Relaxed surfaces of ZnSc5Sn4Pt5Pd4 (I-4)

Miller indices refer to the conventional cell with roughly a = 10.2 Å, c = 6.5 Å. A slab's termination, or an adsorbate's site, needn't be the most stable one. Unless it was free, the lattice is the bulk crystal's, which may come from another functional.

A (120) slab (20 Pd, 25 Pt, 25 Sc, 20 Sn and 5 Zn atoms), relaxed in r2SCAN:
95
Lattice="6.5091 0 0 0 22.8056 0 0 0 24.3113" pbc="T T F"
Sn 3.295 2.288 7.446
Sn 3.293 20.369 7.413
Sn 3.259 6.83 7.533
Sc 6.502 15.832 7.529
Sn 3.291 15.933 7.453
Sc 6.502 20.461 7.539
Zn 3.313 11.377 7.616
Sc 6.48 11.358 7.6
Sc 6.47 2.279 7.696
Sc 6.433 6.873 7.712
Pd 1.819 13.564 7.705
Pd 1.592 18.132 7.726
Pt 4.965 18.177 7.725
Pt 4.893 22.745 7.664
Pd 1.701 4.544 7.779
Pt 4.864 4.566 7.823
Pd 1.851 9.201 7.798
Pt 4.785 13.609 7.823
Pt 4.785 9.107 7.855
Sc 3.161 22.718 9.651
Pt 1.673 11.373 9.79
Pd 4.757 11.386 9.821
Pt 1.539 15.979 9.837
Sc 3.271 18.203 9.823
Zn 6.492 18.217 9.782
Pt 1.532 20.441 9.803
Pd 4.939 20.399 9.784
Sn 0.025 22.793 9.784
Pt 1.637 2.289 9.869
Pt 1.569 6.82 9.883
Sn 0.021 9.108 9.912
Sn 0.031 13.643 9.856
Pd 4.98 16.024 9.855
Pd 4.692 2.257 9.953
Sc 3.29 4.64 9.972
Sn 6.485 4.554 9.986
Sc 3.186 13.727 9.992
Sc 3.296 9.015 10.051
Pd 1.475 18.267 11.902
Pt 4.802 0.046 11.973
Pt 5.001 18.203 12.04
Pd 1.769 0.179 12.052
Sc 0.076 11.476 12.12
Sn 3.24 15.99 12.128
Sn 3.227 20.515 12.075
Zn 3.265 2.281 12.156
Sc 6.483 2.281 12.156
Sc 6.46 6.784 12.159
Sn 3.227 6.852 12.237
Sn 3.24 11.377 12.183
Pt 4.921 13.683 12.156
Sc 0.076 15.891 12.191
Sc 6.46 20.582 12.152
Pd 1.769 4.382 12.259
Pt 4.802 4.515 12.338
Pt 5.001 9.164 12.272
Pd 1.475 9.1 12.409
Sn 6.485 0.007 14.325
Sc 3.186 13.64 14.319
Sc 3.296 18.351 14.26
Sc 3.29 22.726 14.34
Pt 1.637 2.272 14.442
Pd 4.692 2.304 14.359
Sn 0.021 18.258 14.399
Pt 1.569 20.547 14.428
Sn 0.025 4.574 14.528
Pt 1.532 6.926 14.509
Pd 4.939 6.967 14.527
Zn 6.492 9.15 14.53
Sc 3.271 9.163 14.489
Pd 4.98 11.342 14.456
Pt 1.539 11.387 14.474
Sn 0.031 13.723 14.455
Pt 1.673 15.994 14.521
Pd 4.757 15.981 14.49
Sc 3.161 4.649 14.66
Pd 1.701 0.017 16.532
Pt 4.785 13.757 16.488
Pd 1.851 18.166 16.513
Pt 4.785 18.26 16.456
Pt 4.864 22.801 16.489
Sc 6.47 2.282 16.615
Pt 4.893 4.622 16.647
Pd 1.592 9.235 16.586
Pt 4.965 9.19 16.586
Pd 1.819 13.803 16.606
Sc 6.433 20.493 16.6
Zn 3.313 15.989 16.695
Sc 6.48 16.009 16.712
Sc 6.502 6.906 16.772
Sc 6.502 11.535 16.782
Sn 3.259 20.537 16.778
Sn 3.295 2.273 16.865
Sn 3.293 6.997 16.898
Sn 3.291 11.434 16.858

A (312) slab (20 Pd, 25 Pt, 25 Sc, 20 Sn and 5 Zn atoms), relaxed in r2SCAN with the first 19 atoms held:
95
Lattice="7.9121 0 0 2.5572 18.6772 0 0 0 24.3933" pbc="T T F"
Pd 6.616 10.263 12.032
Sc 6.575 1.73 12.183
Zn 1.339 3.685 12.234
Pt 6.682 4.567 12.212
Sc 4.07 5.562 12.191
Sn 6.61 7.412 12.237
Pt 3.956 8.354 12.234
Sn 3.948 11.17 12.236
Pt 9.204 12.054 12.151
Sc 6.573 13.023 12.234
Sn 9.192 14.886 12.244
Sc 3.861 16.851 12.219
Sn 6.544 18.625 12.22
Pt 1.343 0.969 12.266
Pd 3.78 2.765 12.292
Pd 1.404 6.293 12.252
Sc 1.319 9.273 12.344
Pt 6.507 15.826 12.308
Pd 4.025 14.095 12.362
Sn 1.371 3.64 7.499
Sn 9.227 14.855 7.512
Sc 6.699 1.799 7.639
Sn 6.567 7.437 7.559
Sc 1.276 9.312 7.604
Sn 3.878 11.098 7.555
Pd 3.93 2.523 7.746
Pd 1.274 6.436 7.716
Sc 6.607 13.068 7.679
Sc 3.971 16.74 7.692
Zn 6.547 18.554 7.683
Pt 1.41 0.832 7.82
Pt 6.646 4.659 7.807
Sc 4.021 5.52 7.77
Pt 3.969 8.31 7.789
Pd 6.544 10.244 7.776
Pt 9.169 12.062 7.844
Pd 9.067 17.642 7.814
Pt 6.678 15.903 7.919
Pt 5.339 0.864 9.819
Sn 5.295 3.66 9.927
Sc 7.87 5.654 9.945
Sn 2.625 7.423 9.947
Pt 7.939 8.451 9.926
Sc 5.249 9.202 9.93
Pd 2.46 10.231 9.923
Zn 7.886 11.147 9.892
Pt 5.333 12.031 9.893
Sc 2.723 13.027 9.862
Pd 7.995 13.816 9.929
Sn 5.268 14.84 9.941
Pt 2.675 15.83 9.93
Pd 5.324 17.73 9.876
Sc 2.685 1.833 9.963
Pd 8.067 2.898 10.01
Pt 2.666 4.649 9.983
Sn 2.599 18.634 9.97
Sc 7.943 16.739 10.108
Pd 8.016 2.806 14.381
Sn 5.289 3.684 14.521
Pt 2.695 4.655 14.471
Sc 7.927 5.578 14.483
Sn 2.59 7.464 14.536
Sc 5.179 9.435 14.486
Sn 7.861 11.173 14.53
Sc 2.576 12.943 14.452
Pt 2.68 15.795 14.526
Sc 7.948 16.777 14.455
Sn 2.581 18.601 14.489
Pt 5.338 0.906 14.578
Pd 5.344 6.664 14.611
Pt 7.835 8.408 14.644
Pt 5.259 12.218 14.565
Pd 7.728 13.994 14.594
Zn 5.231 14.936 14.58
Pd 5.287 17.625 14.569
Sc 2.711 1.852 14.664
Pt 6.603 4.737 16.611
Pt 3.987 8.424 16.64
Pd 3.851 13.945 16.607
Pt 6.584 15.86 16.594
Pt 1.256 0.86 16.668
Sc 3.924 5.589 16.722
Pd 1.113 6.503 16.721
Pd 6.472 10.075 16.73
Pt 9.251 12.119 16.655
Pd 9.135 17.699 16.728
Sc 6.616 1.921 16.766
Zn 6.519 7.423 16.828
Sc 1.361 9.367 16.773
Sc 3.936 16.735 16.824
Sn 1.294 3.698 16.9
Sc 6.551 13.051 16.861
Sn 9.172 14.918 16.949
Sn 3.941 11.189 16.962
Sn 6.497 18.608 16.967

A (110) slab (16 Pd, 20 Pt, 20 Sc, 16 Sn and 4 Zn atoms), relaxed in r2SCAN:
76
Lattice="6.5091 0 0 0 14.4235 0 0 0 29.3235" pbc="T T F"
Pt 1.562 10.553 7.711
Sn 3.249 1.198 8.148
Sn 6.493 8.415 8.113
Sc 0.08 1.357 8.266
Sc 3.222 8.604 8.259
Pt 1.722 6.529 9.142
Pd 4.769 6.465 9.11
Pd 1.476 13.647 9.09
Pt 5.015 13.765 9.162
Sn 0.013 4.353 9.446
Sc 3.236 4.189 9.462
Sn 3.302 11.603 9.469
Sc 6.455 11.365 9.567
Pd 4.977 2.08 10.266
Pt 1.586 2.139 10.393
Pt 4.773 9.329 10.389
Pd 1.712 9.199 10.476
Zn 0.041 0.008 11.125
Zn 3.265 7.166 11.133
Sc 6.479 7.178 11.096
Sc 3.234 14.404 11.079
Pt 4.8 5.005 11.696
Pd 1.742 5.062 11.675
Pt 1.583 12.232 11.716
Pd 5.009 12.369 11.808
Sn 3.287 2.847 12.511
Sc 6.456 2.941 12.513
Sn 0 10.072 12.529
Sc 3.207 10.168 12.546
Pd 4.757 7.952 13.148
Pd 1.512 0.74 13.157
Pt 4.957 0.676 13.199
Pt 1.696 7.868 13.254
Sn 6.497 5.743 13.891
Sn 3.235 12.971 13.914
Sc 3.314 5.71 13.965
Sc 0.079 12.929 13.988
Pt 1.63 3.593 14.627
Pt 4.885 10.83 14.697
Sc 3.334 1.495 15.336
Sn 6.49 1.452 15.409
Sc 0.06 8.714 15.358
Sn 3.242 8.681 15.433
Pt 4.951 6.556 16.069
Pt 1.702 13.747 16.125
Pd 1.503 6.471 16.175
Pd 4.767 13.684 16.167
Sc 6.462 4.255 16.777
Sn 3.255 4.352 16.794
Sc 3.201 11.482 16.811
Sn 0.032 11.576 16.813
Pd 1.754 2.054 17.516
Pt 4.837 2.192 17.608
Pt 1.545 9.419 17.628
Pd 4.996 9.362 17.649
Sc 6.489 0.02 18.245
Sc 3.224 7.246 18.227
Zn 0.01 7.257 18.19
Zn 3.295 14.416 18.198
Pd 4.966 5.225 18.847
Pt 1.519 5.094 18.935
Pt 4.84 12.285 18.931
Pd 1.722 12.343 19.057
Sc 3.2 3.058 19.757
Sn 0.047 2.821 19.855
Sn 3.268 10.071 19.878
Sc 6.491 10.234 19.862
Pt 1.761 0.658 20.161
Pd 4.731 0.777 20.234
Pt 4.977 7.895 20.182
Pd 1.515 7.958 20.214
Sc 6.476 5.82 21.065
Sc 3.334 13.067 21.058
Sn 3.238 6.008 21.211
Sn 6.503 13.225 21.176
Pt 4.817 3.871 21.612

A (101) slab (8 Pd, 10 Pt, 10 Sc, 8 Sn and 2 Zn atoms), relaxed in r2SCAN with the first 15 atoms held:
38
Lattice="7.9121 0 0 1.3387 7.798 0 0 0 25.3515" pbc="T T F"
Sn 1.302 3.782 10.762
Pt 7.907 1.312 10.94
Sc 7.912 6.67 11.305
Pd 6.508 4.325 11.741
Sn 5.265 1.753 11.862
Pt 5.282 7.054 12.199
Sc 3.842 4.616 12.415
Sn 2.626 7.547 12.937
Pt 1.23 5.105 13.281
Sc 7.947 2.59 13.425
Pd 7.869 7.795 13.833
Zn 6.573 5.541 14.048
Pt 5.301 3.153 14.287
Sc 3.916 0.741 14.558
Pd 4.133 6.026 14.832
Sn 3.937 1.991 7.474
Sc 2.699 4.898 8.043
Pt 3.913 7.552 8.138
Pd 1.365 2.379 8.45
Zn 1.434 7.764 8.613
Pt 8.071 5.351 8.948
Sc 6.583 2.899 9.01
Pd 5.522 0.342 9.136
Sn 5.405 5.804 9.494
Pt 4.015 3.44 9.949
Sc 2.728 0.952 10.392
Pd 2.682 6.257 10.447
Sn 2.644 3.518 15.02
Pt 1.31 1.079 15.434
Sc 1.306 6.46 15.837
Pd 7.857 4.074 15.911
Pt 6.501 6.92 16.281
Sn 6.568 1.533 16.352
Sc 5.349 4.447 16.8
Pd 3.906 1.923 17.008
Pt 2.776 4.756 17.342
Sn 3.995 7.253 17.468
Sc 1.326 2.505 17.677

A (211) slab (12 Pd, 15 Pt, 15 Sc, 12 Sn and 3 Zn atoms), relaxed in r2SCAN with the first 19 atoms held:
57
Lattice="7.9121 0 0 3.896 11.4547 0 0 0 25.7525" pbc="T T F"
Sc 5.199 8.288 11.185
Pt 7.846 7.302 11.478
Sn 2.619 6.368 11.603
Pd 5.363 5.616 11.877
Sc 7.912 4.54 11.966
Pt 2.631 3.574 12.078
Pd 7.955 1.796 12.32
Sn 5.286 2.725 12.339
Sc 2.658 0.888 12.824
Pt 9.191 11.42 12.9
Sn 3.933 10.497 13.091
Pd 6.639 9.404 13.33
Sc 9.305 8.676 13.416
Pt 4.005 7.705 13.636
Zn 6.573 6.845 13.834
Pd 9.014 5.956 14.074
Sc 3.897 4.92 14.175
Pt 6.578 4.19 14.408
Sn 1.309 3.181 14.567
Sn 5.2 1.714 7.748
Sc 7.972 3.505 7.67
Pt 2.558 2.569 7.943
Pd 7.869 0.884 8.212
Sc 6.518 11.396 8.201
Sn 3.877 9.57 8.493
Pt 9.199 10.468 8.564
Pd 6.499 8.656 8.822
Sc 9.235 7.741 9.096
Sn 6.623 5.891 9.282
Pt 3.953 6.934 9.304
Pd 9.322 4.929 9.449
Sc 4.026 4.092 9.625
Pt 6.576 3.027 9.904
Zn 1.314 2.25 10.12
Pd 3.879 1.301 10.343
Sc 6.586 0.295 10.499
Pt 5.27 11.05 10.636
Sn 7.856 10.01 10.857
Sc 6.518 1.462 14.881
Pt 1.249 0.505 15.206
Sn 7.816 10.998 15.312
Pd 10.519 10.205 15.534
Sc 5.249 9.145 15.626
Pt 7.948 8.175 15.844
Pd 5.327 6.372 16.147
Sn 2.655 7.244 16.235
Pt 2.67 4.495 16.49
Sc 7.91 5.466 16.588
Pd 7.792 2.567 16.94
Sn 5.255 3.667 16.931
Pt 5.283 0.909 17.18
Sc 2.667 1.866 17.151
Zn 7.846 0.03 17.529
Pd 6.418 10.565 17.622
Pt 3.992 8.958 17.83
Sc 9.137 9.612 17.837
Sn 6.471 7.869 18.301

A (130) slab (16 Pd, 20 Pt, 20 Sc, 16 Sn and 4 Zn atoms), relaxed in r2SCAN with the first 26 atoms held:
76
Lattice="6.5091 0 0 3.2546 16.126 0 0 0 27.5484" pbc="T T F"
Sc 3.187 4.458 11.578
Sn 6.518 4.518 11.658
Pt 1.702 6.776 12.02
Pd 4.751 6.678 12.1
Sc 3.322 9.098 12.233
Sn 6.501 9.018 12.293
Pt 8.136 11.288 12.613
Sn 6.501 13.559 12.933
Sc 3.322 13.478 12.993
Pd 4.751 15.898 13.126
Pt 8.211 15.801 13.206
Sn 3.263 1.933 13.568
Sc 6.442 1.992 13.648
Pt 4.807 4.245 13.9
Pd 1.758 4.325 13.998
Zn 3.255 6.45 14.226
Sc 6.509 6.45 14.226
Pd 1.758 8.576 14.453
Pt 4.807 8.656 14.551
Sc 6.442 10.908 14.803
Sn 3.263 10.968 14.883
Pt 4.957 13.226 15.246
Pd 8.005 13.129 15.326
Sn 3.246 15.468 15.518
Sc 6.576 15.548 15.458
Pt 1.627 1.613 15.838
Pd 5.117 7.789 7.67
Pt 7.946 7.781 7.698
Sc 3.175 9.753 7.85
Zn 6.525 9.913 7.806
Pd 5.001 11.972 8.221
Sn 6.533 14.309 8.315
Pt 8.016 11.987 8.364
Sc 3.242 14.207 8.389
Pd 1.582 0.273 8.916
Pt 4.975 0.323 8.937
Sn 3.28 2.516 8.926
Sc 6.534 2.587 9.052
Pt 4.882 4.737 9.538
Sn 3.267 6.96 9.506
Sc 6.531 7.031 9.79
Pt 4.901 9.385 10.001
Pd 8.022 9.484 10.067
Sn 3.268 11.649 10.37
Sc 6.397 11.696 10.486
Pt 4.788 13.959 10.7
Pd 8.221 13.998 10.705
Sc 3.255 0.016 11.004
Zn 6.499 0.032 11.001
Pt 1.537 2.21 11.33
Pd 4.939 2.185 11.25
Sn 6.493 3.847 16.137
Sc 3.3 3.777 16.195
Pd 4.7 6.159 16.371
Pt 1.652 6.097 16.488
Sn 6.521 8.34 16.786
Sc 3.153 8.419 16.908
Pt 8.033 10.651 17.099
Pd 4.958 10.682 17.165
Sc 3.264 12.873 17.414
Zn 6.506 12.89 17.394
Pd 4.982 15.071 17.789
Pt 8.117 15.107 17.767
Sc 6.46 1.21 18.092
Sn 3.253 1.317 18.209
Pt 4.928 3.529 18.292
Pd 1.607 3.588 18.355
Sc 6.492 5.838 18.661
Sn 3.32 5.749 18.864
Pt 4.88 8.078 18.907
Sc 6.528 10.23 19.378
Pt 5.024 12.557 19.437
Sn 3.305 10.375 19.496
Pd 8.054 12.566 19.46
Sc 6.543 14.782 19.938
Sn 3.295 14.629 20.093

A (121) slab (12 Pd, 15 Pt, 15 Sc, 12 Sn and 3 Zn atoms), relaxed in r2SCAN with the first 23 atoms held:
57
Lattice="7.9121 0 0 -3.896 11.4547 0 0 0 25.8985" pbc="T T F"
Pd 1.274 6.882 10.978
Pd 5.471 0.051 11.185
Pd 1.296 2.082 11.215
Pd -2.686 9.285 11.308
Zn 0 0 12.105
Sn 3.964 2.293 12.12
Sn 0.03 4.568 12.104
Sn 3.979 6.875 12.097
Sn 0.059 9.174 12.1
Pt 6.62 2.214 13.004
Pt -1.279 6.88 13.039
Pt 2.744 9.244 13.04
Pt -1.327 11.439 12.988
Pt 2.673 4.621 13.124
Sc 5.353 4.544 13.886
Sc 1.339 2.305 13.973
Sc 1.359 6.997 13.957
Sc 1.285 11.425 13.983
Sc -2.522 9.163 14.066
Pd 7.847 0.037 14.713
Pd 0.237 4.66 14.921
Pd 3.973 6.691 14.95
Pd 3.887 2.44 15.043
Pd 2.568 4.61 7.836
Pd -1.252 6.864 7.804
Pd 2.59 9.036 7.79
Zn 1.307 6.834 8.345
Sn 1.344 2.275 8.412
Sn 5.257 4.573 8.4
Sn -2.671 9.138 8.383
Sn 1.408 11.412 8.392
Pt 0.019 4.637 9.31
Pt 3.868 6.803 9.291
Pt 0.001 9.055 9.308
Pt 0 0.024 9.416
Pt 3.99 2.267 9.355
Sc -1.216 11.382 10.114
Sc 6.619 2.389 10.16
Sc -1.425 6.812 10.292
Sc 2.657 9.164 10.276
Sc 2.691 4.538 10.352
Zn 2.676 4.606 15.767
Sn 2.653 0.033 15.871
Sn 6.613 2.34 15.882
Sn -1.274 6.886 15.877
Sn 2.735 9.166 15.897
Pt 5.32 0.017 16.747
Pt 5.223 4.609 16.746
Pt 1.362 2.368 16.801
Pt 1.389 6.861 16.758
Pt -2.552 9.221 16.808
Sc 0.113 9.153 17.415
Sc 0.052 0.082 17.515
Sc -0.06 4.622 17.63
Sc 3.991 2.304 17.691
Sc 4.02 6.918 17.659
Pd 2.582 4.658 18.226
